Relaxed surfaces of V4GaC3 (P63/mmc)

Miller indices refer to the conventional cell with roughly a = 2.9 Å, c = 22.4 Å. A slab's termination, or an adsorbate's site, needn't be the most stable one. Unless it was free, the lattice is the bulk crystal's, which may come from another functional.

A (0001) slab (6 C, 2 Ga and 8 V atoms), relaxed in r2SCAN with the first 8 atoms held:
16
Lattice="2.9162 0 0 -1.4581 2.5255 0 0 0 34.8939" pbc="T T F"
V 0 0 6.062
C 1.458 0.842 7.058
V 0 1.684 8.308
C 0 0 9.535
V 1.458 0.842 10.758
C 0 1.684 11.969
V 0 0 13.022
Ga 1.458 0.842 15.138
V 0 0 17.255
C 0 1.684 18.307
V 1.458 0.842 19.518
C 0 0 20.751
V 0 1.684 21.982
C 1.458 0.842 23.196
V 0 0 24.247
Ga 0 1.684 26.39

A (0001) slab with H added as an adsorbate (42 C, 14 Ga, 1 H and 56 V atoms), relaxed in r2SCAN with the first 56 atoms held:
113
Lattice="-1.4581 7.5766 0 -7.2906 2.5255 0 0 0 34.8939" pbc="T T F"
Ga -2.916 1.684 6.002
Ga -7.291 4.209 6.002
Ga -4.374 4.209 6.002
Ga -1.458 4.209 6.002
Ga -5.832 6.735 6.002
Ga -2.916 6.735 6.002
Ga -7.291 9.26 6.002
V 0 0 8.145
V -4.374 2.526 8.145
V -1.458 2.526 8.145
V -5.832 5.051 8.145
V -2.916 5.051 8.145
V -7.291 7.577 8.145
V -4.374 7.577 8.145
C -1.458 0.842 9.196
C -5.832 3.367 9.196
C -2.916 3.367 9.196
C -7.291 5.893 9.196
C -4.374 5.893 9.196
C -1.458 5.893 9.196
C -5.832 8.418 9.196
V -2.916 1.684 10.41
V -7.291 4.209 10.41
V -4.374 4.209 10.41
V -1.458 4.209 10.41
V -5.832 6.735 10.41
V -2.916 6.735 10.41
V -7.291 9.26 10.41
C 0 0 11.643
C -4.374 2.526 11.643
C -1.458 2.526 11.643
C -5.832 5.051 11.643
C -2.916 5.051 11.643
C -7.291 7.577 11.643
C -4.374 7.577 11.643
V -1.458 0.842 12.875
V -5.832 3.367 12.875
V -2.916 3.367 12.875
V -7.291 5.893 12.875
V -4.374 5.893 12.875
V -1.458 5.893 12.875
V -5.832 8.418 12.875
C -2.916 1.684 14.086
C -7.291 4.209 14.086
C -4.374 4.209 14.086
C -1.458 4.209 14.086
C -5.832 6.735 14.086
C -2.916 6.735 14.086
C -7.291 9.26 14.086
V 0 0 15.138
V -4.374 2.526 15.138
V -1.458 2.526 15.138
V -5.832 5.051 15.138
V -2.916 5.051 15.138
V -7.291 7.577 15.138
V -4.374 7.577 15.138
Ga -1.458 0.842 17.257
Ga -5.833 3.367 17.257
Ga -2.916 3.367 17.257
Ga -7.291 5.893 17.257
Ga -4.374 5.893 17.257
Ga -1.458 5.893 17.257
Ga -5.832 8.418 17.257
V 0 0 19.371
V -4.374 2.526 19.371
V -1.458 2.526 19.371
V -5.833 5.051 19.371
V -2.916 5.051 19.371
V -7.29 7.577 19.371
V -4.375 7.577 19.371
C -2.916 1.684 20.431
C -7.291 4.21 20.431
C -4.375 4.209 20.431
C -1.458 4.209 20.431
C -5.833 6.734 20.431
C -2.916 6.735 20.43
C -7.29 9.26 20.431
V -1.458 0.842 21.646
V -5.834 3.367 21.647
V -2.916 3.369 21.647
V -7.291 5.893 21.646
V -4.375 5.893 21.646
V -1.458 5.893 21.646
V -5.832 8.417 21.647
C -7.29 2.526 22.871
C -4.374 2.526 22.869
C -1.458 2.525 22.872
C -5.832 5.051 22.872
C -2.916 5.05 22.871
C -7.291 7.577 22.872
C -4.375 7.577 22.871
V -2.921 1.681 24.104
V -7.288 4.207 24.102
V -4.37 4.206 24.104
V -1.461 4.207 24.102
V -5.833 6.738 24.102
V -2.916 6.735 24.087
V -7.29 9.266 24.104
C -1.458 0.849 25.336
C -5.823 3.372 25.35
C -2.917 3.357 25.35
C -7.291 5.893 25.348
C -4.38 5.889 25.336
C -1.452 5.89 25.336
C -5.842 8.424 25.35
V -4.374 2.526 26.346
V -1.458 2.534 26.345
V -5.84 5.047 26.345
V -7.284 7.572 26.345
V -2.917 5.077 26.355
V -4.351 7.564 26.355
V -1.48 7.562 26.355
H -2.916 6.735 27.342

A (0001) slab with H added as an adsorbate (42 C, 14 Ga, 1 H and 56 V atoms), relaxed in r2SCAN with the first 56 atoms held:
113
Lattice="-1.4581 7.5766 0 -7.2906 2.5255 0 0 0 34.8939" pbc="T T F"
Ga -2.916 1.684 6.002
Ga -7.291 4.209 6.002
Ga -4.374 4.209 6.002
Ga -1.458 4.209 6.002
Ga -5.832 6.735 6.002
Ga -2.916 6.735 6.002
Ga -7.291 9.26 6.002
V 0 0 8.145
V -4.374 2.526 8.145
V -1.458 2.526 8.145
V -5.832 5.051 8.145
V -2.916 5.051 8.145
V -7.291 7.577 8.145
V -4.374 7.577 8.145
C -1.458 0.842 9.196
C -5.832 3.367 9.196
C -2.916 3.367 9.196
C -7.291 5.893 9.196
C -4.374 5.893 9.196
C -1.458 5.893 9.196
C -5.832 8.418 9.196
V -2.916 1.684 10.41
V -7.291 4.209 10.41
V -4.374 4.209 10.41
V -1.458 4.209 10.41
V -5.832 6.735 10.41
V -2.916 6.735 10.41
V -7.291 9.26 10.41
C 0 0 11.643
C -4.374 2.526 11.643
C -1.458 2.526 11.643
C -5.832 5.051 11.643
C -2.916 5.051 11.643
C -7.291 7.577 11.643
C -4.374 7.577 11.643
V -1.458 0.842 12.875
V -5.832 3.367 12.875
V -2.916 3.367 12.875
V -7.291 5.893 12.875
V -4.374 5.893 12.875
V -1.458 5.893 12.875
V -5.832 8.418 12.875
C -2.916 1.684 14.086
C -7.291 4.209 14.086
C -4.374 4.209 14.086
C -1.458 4.209 14.086
C -5.832 6.735 14.086
C -2.916 6.735 14.086
C -7.291 9.26 14.086
V 0 0 15.138
V -4.374 2.526 15.138
V -1.458 2.526 15.138
V -5.832 5.051 15.138
V -2.916 5.051 15.138
V -7.291 7.577 15.138
V -4.374 7.577 15.138
Ga -1.458 0.842 17.259
Ga -5.833 3.368 17.259
Ga -2.916 3.367 17.259
Ga -7.291 5.893 17.259
Ga -4.374 5.893 17.259
Ga -1.458 5.893 17.259
Ga -5.833 8.418 17.259
V 0 0 19.375
V -4.374 2.525 19.375
V -1.458 2.526 19.375
V -5.833 5.051 19.375
V -2.916 5.051 19.375
V -7.291 7.577 19.377
V -4.374 7.577 19.375
C -2.916 1.683 20.436
C -7.291 4.21 20.436
C -4.374 4.209 20.434
C -1.458 4.209 20.435
C -5.833 6.735 20.435
C -2.916 6.735 20.436
C -7.291 9.26 20.435
V -1.458 0.842 21.651
V -5.832 3.366 21.651
V -2.916 3.369 21.651
V -7.29 5.894 21.653
V -4.376 5.893 21.651
V -1.457 5.892 21.653
V -5.834 8.418 21.653
C -4.38 2.529 22.874
C -1.458 2.529 22.877
C -2.916 5.044 22.874
C -5.827 5.054 22.874
C -7.291 7.577 22.88
C -4.377 7.575 22.877
C -8.746 10.1 22.877
V -2.933 1.694 24.101
V -7.274 4.219 24.101
V -4.374 4.209 24.109
V -1.458 4.208 24.11
V -5.832 6.736 24.11
V -2.916 6.715 24.101
V -7.292 9.26 24.11
C -1.458 0.842 25.246
C -5.84 3.373 25.367
C -2.917 3.358 25.367
C -7.29 5.888 25.366
C -4.365 5.897 25.367
C -1.462 5.895 25.366
C -5.829 8.421 25.366
V -7.291 7.577 26.346
V -0.047 0.025 26.363
V -4.387 2.527 26.351
V -1.456 2.473 26.363
V -2.912 5.039 26.351
V -5.825 5.061 26.351
V -4.33 7.605 26.363
H -1.458 0.842 27.475
